Relaxed structures: Pbcn W2C(111) on P21/c ZrO2(111)

1 cell of W2C(111) on 1 of ZrO2(111), with [10-1] along [1-10]; the film is strained by +4.8% and −3.4% in the plane and −0.1% along its normal. The learned potential PET-MAD placed the film on the substrate, for up to three pairs of terminations. DFT then relaxed up to 6 Å on each side of the interface, with the rest of the substrate held and the rest of the film rigid, and the same atoms of each slab alone.

The interface (16 C, 56 O, 32 W and 28 Zr atoms), relaxed in r2SCAN+rVV10:
132
Lattice="7.3268 0 0 -3.1161 6.7692 0 0 0 44.8" pbc="T T F"
O 6.12 1.42 6.768
O 3.183 2.11 7.027
O -2.032 6.332 7.079
O 1.492 5.473 7.277
Zr 3.321 6.472 7.713
Zr 2.836 0.128 7.775
Zr 5.083 2.649 7.959
Zr 1.758 3.42 8.037
O -0.312 3.42 8.418
O 3.682 4.296 8.372
O 4.784 0.867 8.889
O 1.815 1.546 9.03
O -0.542 5.911 9.557
O 3.845 6.562 9.759
O 1.681 4.109 9.984
O 5.112 3.119 10.176
Zr -0.352 4.11 10.496
Zr 3.597 4.585 10.614
Zr 1.525 0.549 10.784
Zr 5.427 1.004 10.894
O -0.002 1.996 11.224
O 3.427 0.969 11.416
O -1.9 5.327 11.623
O 2.567 6.011 11.882
O 3.112 3.557 12.345
O 0.249 4.26 12.602
O 5.359 1.884 12.838
O 1.463 0.828 13.014
Zr 3.37 1.805 13.382
Zr -0.054 2.285 13.459
Zr 2.122 4.997 13.618
Zr -1.303 5.477 13.695
O 0.605 6.454 14.064
O 4.035 5.398 14.24
O 1.819 3.022 14.475
O -1.045 3.725 14.732
O -0.495 1.243 15.185
O 3.968 1.947 15.442
O -1.365 6.34 15.678
O 2.066 5.284 15.854
Zr 3.973 6.261 16.222
Zr 0.549 6.74 16.299
Zr 5.84 2.684 16.458
Zr 2.417 3.163 16.535
O 4.324 4.141 16.904
O 0.428 3.085 17.08
O 5.538 0.708 17.315
O 2.674 1.412 17.572
O 0.108 5.699 18.025
O -2.756 6.403 18.282
O 2.355 4.026 18.518
O 5.785 2.97 18.694
Zr 0.366 3.948 19.062
Zr 4.268 4.427 19.139
Zr 2.233 0.371 19.298
Zr 6.136 0.85 19.375
O 0.716 1.828 19.744
O 4.147 0.771 19.92
O -1.186 5.164 20.155
O 3.277 5.868 20.412
O 3.862 3.402 20.882
O 0.968 4.099 21.105
O 6.08 1.643 21.371
O 2.198 0.678 21.562
Zr 4.088 1.648 21.911
Zr 0.653 2.133 21.979
Zr 2.833 4.869 22.128
Zr -0.598 5.288 22.222
O 1.303 6.252 22.63
O 4.687 5.353 22.769
O 2.534 2.945 22.994
O -0.449 3.511 23.138
O 0.308 1.139 23.766
O 4.642 1.739 23.982
O -0.631 5.974 24.274
O 2.765 5.242 24.654
Zr -2.598 6.142 24.761
Zr 1.137 6.65 24.881
Zr -0.807 2.507 24.977
Zr 3.059 3.035 25.087
O 5.064 3.999 25.145
O 1.022 3.205 25.488
O 6.245 0.642 26.004
O 3.052 1.2 25.989
W 2.832 5.513 26.932
W 5.111 4.162 27.191
W 0.869 3.835 27.457
C 1.059 1.726 27.931
C -0.578 5.221 27.925
W 3.174 1.84 27.953
W 6.276 1.645 28.244
W -2.022 6.548 28.689
C 4.736 2.999 28.814
C 3.122 6.421 28.766
W 0.897 6.321 28.978
W 3.227 4.396 29.326
W -1.069 4.082 29.829
W 1.127 2.408 30.003
W 4.25 2.059 30.632
W 6.472 0.19 30.802
C 4.285 0.019 31.017
C 2.706 3.413 31.087
W -1.015 6.692 31.242
W 1.26 4.833 31.699
C 0.655 1.332 31.794
C -0.904 4.718 31.831
W 4.257 4.606 32.036
W -0.847 2.698 32.288
W 2.204 2.401 32.835
W 4.408 0.639 33.068
W 0.139 0.311 33.596
W -0.754 5.194 33.866
C 5.957 1.702 34.067
C 4.402 5.092 34.103
W 2.228 4.962 34.244
W 4.502 3.111 34.654
C 0.761 6.326 34.826
C 2.317 2.991 34.856
W 0.144 2.831 35.053
W 2.407 0.958 35.314
W 5.397 0.678 35.84
W 4.681 5.663 36.15
W 0.291 5.341 36.636
W 2.416 3.385 36.897
W 5.476 3.206 37.2
C 0.293 3.383 37.241
C -1.187 6.678 37.284
W 0.384 1.341 37.436
W 3.503 1.132 37.792
C 4.014 4.463 37.856
W 2.683 5.984 37.95
C 5.632 1.28 38.041

The slab of P21/c ZrO2(111) alone (56 O and 28 Zr atoms), relaxed in r2SCAN+rVV10:
84
Lattice="7.3268 0 0 -3.1161 6.7692 0 0 0 33.6" pbc="T T F"
O 6.12 1.42 7.188
O 3.183 2.11 7.446
O -2.032 6.332 7.499
O 1.492 5.473 7.696
Zr 3.321 6.472 8.133
Zr 2.836 0.128 8.194
Zr 5.083 2.649 8.379
Zr 1.758 3.42 8.457
O -0.312 3.42 8.837
O 3.682 4.296 8.791
O 4.784 0.867 9.309
O 1.815 1.546 9.449
O -0.542 5.911 9.977
O 3.845 6.562 10.179
O 1.681 4.109 10.404
O 5.112 3.119 10.596
Zr -0.352 4.11 10.916
Zr 3.597 4.585 11.033
Zr 1.525 0.549 11.203
Zr 5.427 1.004 11.313
O -0.002 1.996 11.644
O 3.427 0.969 11.836
O -1.9 5.327 12.042
O 2.567 6.011 12.302
O 3.112 3.557 12.765
O 0.249 4.26 13.022
O 5.359 1.884 13.257
O 1.463 0.828 13.433
Zr 3.37 1.805 13.802
Zr -0.054 2.285 13.879
Zr 2.122 4.997 14.038
Zr -1.303 5.477 14.115
O 0.605 6.454 14.483
O 4.035 5.398 14.659
O 1.819 3.022 14.895
O -1.045 3.725 15.152
O -0.495 1.243 15.605
O 3.968 1.947 15.862
O -1.365 6.34 16.097
O 2.066 5.284 16.273
Zr 3.973 6.261 16.642
Zr 0.549 6.74 16.719
Zr 5.84 2.684 16.878
Zr 2.417 3.163 16.955
O 4.324 4.141 17.323
O 0.428 3.085 17.499
O 5.538 0.708 17.735
O 2.674 1.412 17.992
O 0.108 5.699 18.445
O -2.756 6.403 18.702
O 2.355 4.026 18.937
O 5.785 2.97 19.113
Zr 0.366 3.948 19.482
Zr 4.268 4.427 19.559
Zr 2.233 0.371 19.718
Zr 6.136 0.85 19.795
O 0.716 1.828 20.163
O 4.147 0.771 20.339
O -1.186 5.164 20.575
O 3.277 5.868 20.832
O 3.828 3.413 21.294
O 0.966 4.103 21.553
O 6.077 1.686 21.766
O 2.18 0.657 21.952
Zr 4.079 1.652 22.285
Zr 0.652 2.106 22.393
Zr 2.797 4.84 22.562
Zr -0.587 5.315 22.675
O 1.282 6.306 23.007
O 4.714 5.316 23.188
O 2.541 2.86 23.414
O -0.403 3.516 23.617
O 0.363 1.11 24.142
O 4.71 1.789 24.29
O 2.717 5.123 24.799
O -0.626 6.006 24.759
Zr -2.694 6.006 25.139
Zr 1.303 6.765 25.215
Zr -0.662 2.535 25.402
Zr 3.074 2.946 25.465
O 4.907 3.949 25.888
O 6.325 0.546 26.141
O 1.095 3.102 26.073
O 3.398 1.238 26.408

The strained slab of Pbcn W2C(111) alone (16 C and 32 W atoms), relaxed in r2SCAN+rVV10:
48
Lattice="7.3268 0 0 -3.1161 6.7692 0 0 0 25.6" pbc="T T F"
W 2.907 5.273 7.259
W 5.216 4.066 7.538
W 0.88 3.754 8.004
C 1.008 1.662 8.108
C -0.556 5.249 8.097
W 3.074 1.817 8.298
W 6.272 1.616 8.577
W -2.031 6.506 8.914
C 3.075 6.384 8.985
C 4.718 2.944 9.09
W 0.884 6.262 9.263
W 3.229 4.361 9.58
W -1.079 4.054 10.127
W 1.155 2.342 10.325
W 4.185 1.991 10.879
W 6.425 0.105 11.085
C 1.125 6.725 11.318
C 2.688 3.368 11.385
W -1.059 6.627 11.513
W 1.224 4.772 11.998
C 0.611 1.26 12.091
C -0.946 4.66 12.132
W 4.207 4.538 12.338
W -0.893 2.63 12.569
W 2.16 2.344 13.127
W 4.364 0.581 13.36
W 0.095 0.254 13.888
W -0.798 5.137 14.158
C 5.914 1.644 14.36
C 4.358 5.034 14.395
W 2.185 4.905 14.536
W 4.458 3.054 14.947
C 2.273 2.934 15.149
C 0.717 6.269 15.118
W 0.101 2.774 15.345
W 2.363 0.9 15.606
W 5.354 0.62 16.132
W 4.637 5.606 16.443
W 0.248 5.284 16.928
W 2.373 3.327 17.189
W 5.433 3.148 17.493
C 0.25 3.326 17.533
C -1.231 6.621 17.576
W 0.34 1.284 17.728
W 3.459 1.075 18.084
C 3.97 4.405 18.149
W 2.639 5.926 18.242
C 5.588 1.223 18.334

The interface (16 C, 56 O, 32 W and 28 Zr atoms), relaxed in r2SCAN+rVV10:
132
Lattice="7.3268 0 0 -3.1161 6.7692 0 0 0 44.8" pbc="T T F"
O 6.12 1.42 6.627
O 3.183 2.11 6.885
O -2.032 6.332 6.938
O 1.492 5.473 7.136
Zr 2.836 0.128 7.634
Zr 3.321 6.472 7.572
Zr 5.083 2.649 7.818
Zr 1.758 3.42 7.896
O 3.682 4.296 8.231
O -0.312 3.42 8.277
O 4.784 0.867 8.748
O 1.815 1.546 8.888
O -0.542 5.911 9.416
O 3.845 6.562 9.618
O 1.681 4.109 9.843
O 5.112 3.119 10.035
Zr -0.352 4.11 10.355
Zr 3.597 4.585 10.472
Zr 1.525 0.549 10.643
Zr 5.427 1.004 10.753
O -0.002 1.996 11.083
O 3.427 0.969 11.275
O -1.9 5.327 11.482
O 2.567 6.011 11.741
O 3.112 3.557 12.204
O 0.249 4.26 12.461
O 5.359 1.884 12.697
O 1.463 0.828 12.873
Zr 3.37 1.805 13.241
Zr -0.054 2.285 13.318
Zr 2.122 4.997 13.477
Zr -1.303 5.477 13.554
O 0.605 6.454 13.922
O 4.035 5.398 14.098
O 1.819 3.022 14.334
O -1.045 3.725 14.591
O -0.495 1.243 15.044
O 3.968 1.947 15.301
O -1.365 6.34 15.537
O 2.066 5.284 15.713
Zr 3.973 6.261 16.081
Zr 0.549 6.74 16.158
Zr 5.84 2.684 16.317
Zr 2.417 3.163 16.394
O 4.324 4.141 16.762
O 0.428 3.085 16.939
O 5.538 0.708 17.174
O 2.674 1.412 17.431
O 0.108 5.699 17.884
O -2.756 6.403 18.141
O 2.355 4.026 18.377
O 5.785 2.97 18.553
Zr 0.366 3.948 18.921
Zr 4.268 4.427 18.998
Zr 2.233 0.371 19.157
Zr 6.136 0.85 19.234
O 0.716 1.828 19.602
O 4.147 0.771 19.779
O -1.186 5.164 20.014
O 3.277 5.868 20.271
O 3.863 3.402 20.741
O 0.966 4.083 20.998
O 6.087 1.647 21.234
O 2.181 0.678 21.397
Zr 4.086 1.639 21.753
Zr 0.649 2.13 21.843
Zr 2.831 4.851 21.997
Zr -0.6 5.306 22.089
O 1.288 6.298 22.45
O 4.727 5.372 22.595
O 2.57 2.866 22.855
O -0.484 3.512 23.046
O 0.362 1.187 23.659
O 4.696 1.809 23.835
O -0.654 6.038 24.104
O 2.815 5.158 24.172
Zr -2.671 6.141 24.58
Zr 1.224 6.62 24.688
Zr -0.764 2.553 24.883
Zr 3.168 3.012 24.88
O 1.144 3.365 25.149
O 4.983 4.035 25.279
O 6.218 0.573 25.578
O 3.197 1.188 25.838
W 0.893 4.266 26.859
W -1.997 4.595 27.297
C -0.625 2.976 27.447
C -2.187 6.699 27.373
W 2.96 6.546 27.491
W 3.095 0.06 27.678
W 0.89 1.79 28.34
C 3.037 1.972 28.364
C 1.402 5.43 28.449
W 5.174 2.056 28.604
W 3.003 3.99 28.673
W -0.155 4.259 29.361
W -2.347 6.016 29.544
W 1.957 6.319 30.21
W 2.821 1.425 30.432
C 4.999 1.582 30.62
C 3.469 4.896 30.56
W -0.142 1.694 30.816
W 4.913 3.548 31.27
C 1.285 0.253 31.387
C -0.25 3.66 31.396
W 1.95 3.792 31.587
W -0.303 5.678 31.855
W 3.938 5.96 32.401
W 4.85 0.953 32.634
W 1.796 1.272 33.16
W -0.455 3.168 33.433
C 1.733 3.288 33.613
C 0.185 6.657 33.646
W 3.916 3.399 33.847
W 1.647 5.255 34.24
C 5.383 2.029 34.419
C 3.825 5.373 34.434
W -1.321 5.51 34.626
W 6.867 0.631 34.876
W 3.845 0.923 35.42
W 1.617 2.699 35.61
W 5.81 3.032 36.276
W 3.666 4.903 36.484
C 0.029 1.609 36.641
C -1.557 4.993 36.82
W 0.594 5.087 36.818
W 1.612 0.237 37.085
W 5.741 0.44 37.406
C 3.685 0.217 37.634
C 2.189 3.922 37.599
W 3.49 2.288 37.663
W 0.695 2.665 38.169

The strained slab of Pbcn W2C(111) alone (16 C and 32 W atoms), relaxed in r2SCAN+rVV10:
48
Lattice="7.3268 0 0 -3.1161 6.7692 0 0 0 25.6" pbc="T T F"
W 0.79 4.408 7.153
C 0.96 0.096 7.695
C -0.687 3.118 7.661
W -1.977 4.798 7.655
W 3.094 6.683 7.897
W 3.044 0.111 8.22
W 0.918 1.999 8.535
C 3.078 2.118 8.509
C 1.479 5.511 8.623
W 5.178 2.221 8.864
W 3.013 4.098 8.986
W -0.105 4.416 9.685
W -2.295 6.133 9.903
W 2.026 6.442 10.436
W 2.896 1.562 10.693
C 5.06 1.706 10.889
C 3.503 4.999 10.857
W -0.086 1.821 11.069
W 4.972 3.662 11.558
C 1.348 0.406 11.676
C -0.193 3.778 11.694
W 1.996 3.906 11.866
W -0.26 5.799 12.141
W 3.998 6.082 12.682
W 4.91 1.075 12.915
W 1.857 1.393 13.442
W -0.395 3.289 13.714
C 3.361 0.009 13.928
C 1.793 3.409 13.895
W 3.976 3.521 14.128
W 1.707 5.376 14.521
C 5.443 2.151 14.7
C 3.885 5.495 14.716
W -1.261 5.632 14.908
W 6.927 0.752 15.157
W 3.905 1.045 15.701
W 1.677 2.82 15.892
W 5.87 3.153 16.557
W 3.726 5.025 16.766
C 0.089 1.731 16.922
C -1.497 5.115 17.102
W 0.654 5.209 17.1
W 1.672 0.359 17.366
W 5.801 0.561 17.688
C 3.745 0.339 17.915
W 3.55 2.409 17.944
C 2.249 4.044 17.881
W 0.755 2.787 18.45

The interface (16 C, 56 O, 32 W and 28 Zr atoms), relaxed in r2SCAN+rVV10:
132
Lattice="7.3268 0 0 -3.1161 6.7692 0 0 0 44.8" pbc="T T F"
O 6.12 1.42 6.692
O 3.183 2.11 6.95
O -2.032 6.332 7.003
O 1.492 5.473 7.2
Zr 3.321 6.472 7.636
Zr 2.836 0.128 7.698
Zr 5.083 2.649 7.883
Zr 1.758 3.42 7.961
O -0.312 3.42 8.341
O 3.682 4.296 8.295
O 4.784 0.867 8.813
O 1.815 1.546 8.953
O -0.542 5.911 9.481
O 3.845 6.562 9.683
O 1.681 4.109 9.908
O 5.112 3.119 10.1
Zr -0.352 4.11 10.42
Zr 3.597 4.585 10.537
Zr 1.525 0.549 10.707
Zr 5.427 1.004 10.817
O -0.002 1.996 11.148
O 3.427 0.969 11.34
O -1.9 5.327 11.546
O 2.567 6.011 11.806
O 3.112 3.557 12.269
O 0.249 4.26 12.526
O 5.359 1.884 12.761
O 1.463 0.828 12.937
Zr 3.37 1.805 13.306
Zr -0.054 2.285 13.383
Zr 2.122 4.997 13.542
Zr -1.303 5.477 13.619
O 0.605 6.454 13.987
O 4.035 5.398 14.163
O 1.819 3.022 14.399
O -1.045 3.725 14.656
O -0.495 1.243 15.109
O 3.968 1.947 15.366
O -1.365 6.34 15.601
O 2.066 5.284 15.777
Zr 3.973 6.261 16.146
Zr 0.549 6.74 16.223
Zr 5.84 2.684 16.382
Zr 2.417 3.163 16.459
O 4.324 4.141 16.827
O 0.428 3.085 17.003
O 5.538 0.708 17.239
O 2.674 1.412 17.496
O 0.108 5.699 17.949
O -2.756 6.403 18.206
O 2.355 4.026 18.441
O 5.785 2.97 18.617
Zr 0.366 3.948 18.986
Zr 4.268 4.427 19.063
Zr 2.233 0.371 19.222
Zr 6.136 0.85 19.299
O 0.716 1.828 19.667
O 4.147 0.771 19.843
O -1.186 5.164 20.079
O 3.277 5.868 20.336
O 3.867 3.405 20.816
O 0.968 4.119 21.029
O 6.074 1.612 21.289
O 2.212 0.678 21.486
Zr 4.094 1.646 21.838
Zr 0.659 2.136 21.88
Zr 2.837 4.902 22.051
Zr -0.578 5.291 22.165
O 1.316 6.262 22.567
O 4.674 5.358 22.766
O 2.499 2.989 22.922
O -0.534 3.466 22.997
O 0.378 1.144 23.634
O 4.56 1.743 23.957
O -0.563 5.819 24.232
Zr -2.528 6.17 24.736
Zr -0.801 2.495 24.841
O 2.727 5.25 24.753
Zr 1.071 6.745 24.938
Zr 2.948 3.056 25.009
O 5.017 3.953 25.2
O 0.893 3.358 25.46
O 2.536 1.144 25.649
O 6.471 0.626 25.745
W 2.852 5.713 26.967
C 2.95 3.641 27.209
C 4.503 0.258 27.328
W 5.108 3.772 27.252
W 0.82 3.524 27.542
W 3.076 1.599 27.769
C -0.679 4.997 27.836
C 0.922 1.498 27.962
W 6.094 1.477 28.221
W -2.236 6.258 28.48
W 0.805 5.891 29.019
W 3.172 4.155 29.226
W -1.109 3.955 29.817
W 1.124 2.023 30.047
C 6.276 1.888 30.237
C 4.688 5.293 30.278
W 4.112 1.761 30.459
W 3.24 6.675 30.901
C 2.645 3.166 31.031
C 1.074 6.562 31.015
W -1.097 6.449 31.235
W 1.172 4.561 31.533
W 4.162 4.246 32.059
W -0.894 2.488 32.275
W 2.163 2.194 32.806
W 4.389 0.28 33.055
C 2.211 0.161 33.259
C 0.655 3.56 33.307
W 0.037 0.033 33.491
W -0.811 4.953 33.892
C 5.91 1.446 34.005
C 4.336 4.844 34.093
W 2.155 4.689 34.321
W 4.411 2.824 34.511
W 0.126 2.493 35.067
W 2.349 0.733 35.253
W 5.379 0.402 35.771
W 4.614 5.274 36.162
C 3.876 1.833 36.268
C 2.405 5.167 36.425
W 0.157 5.029 36.508
W 2.323 3.163 36.788
W 5.517 2.926 37.074
C -1.266 6.371 37.232
C 0.266 3.109 37.286
W 0.374 1.026 37.402
W 3.426 0.729 37.863
W 2.578 6.287 38.14

The strained slab of Pbcn W2C(111) alone (16 C and 32 W atoms), relaxed in r2SCAN+rVV10:
48
Lattice="7.3268 0 0 -3.1161 6.7692 0 0 0 25.6" pbc="T T F"
C 2.97 3.469 7.294
W 2.823 5.557 7.319
C 4.588 0.302 7.394
W 5.13 3.61 7.518
W 0.875 3.423 7.877
C -0.668 4.89 7.947
C 0.966 1.386 8.103
W 3.123 1.55 8.113
W 6.159 1.349 8.442
W -2.17 6.18 8.627
W 0.81 5.827 9.161
W 3.131 4.132 9.481
W -1.221 3.846 9.972
W 1.084 1.974 10.266
C 6.26 1.8 10.454
C 4.654 5.272 10.453
W 4.074 1.7 10.61
W 3.18 6.602 11.137
C 2.634 3.105 11.244
C 1.023 6.494 11.186
W -1.144 6.379 11.413
W 1.144 4.509 11.714
W 4.17 4.196 12.243
W -0.934 2.434 12.469
W 2.123 2.141 12.999
W 4.349 0.227 13.249
C 2.171 0.108 13.453
C 0.615 3.506 13.5
W 4.207 6.749 13.685
W -0.851 4.9 14.085
C 5.87 1.393 14.199
C 4.296 4.791 14.286
W 2.115 4.636 14.515
W 4.371 2.771 14.705
W 0.086 2.439 15.261
W 2.308 0.68 15.447
W 5.338 0.349 15.964
W 4.574 5.221 16.356
C 3.836 1.78 16.461
C 2.365 5.114 16.619
W 0.116 4.976 16.702
W 2.283 3.11 16.982
W 5.477 2.873 17.268
C -1.306 6.317 17.425
C 0.226 3.056 17.479
W 0.333 0.973 17.596
W 3.386 0.676 18.057
W 2.538 6.234 18.334
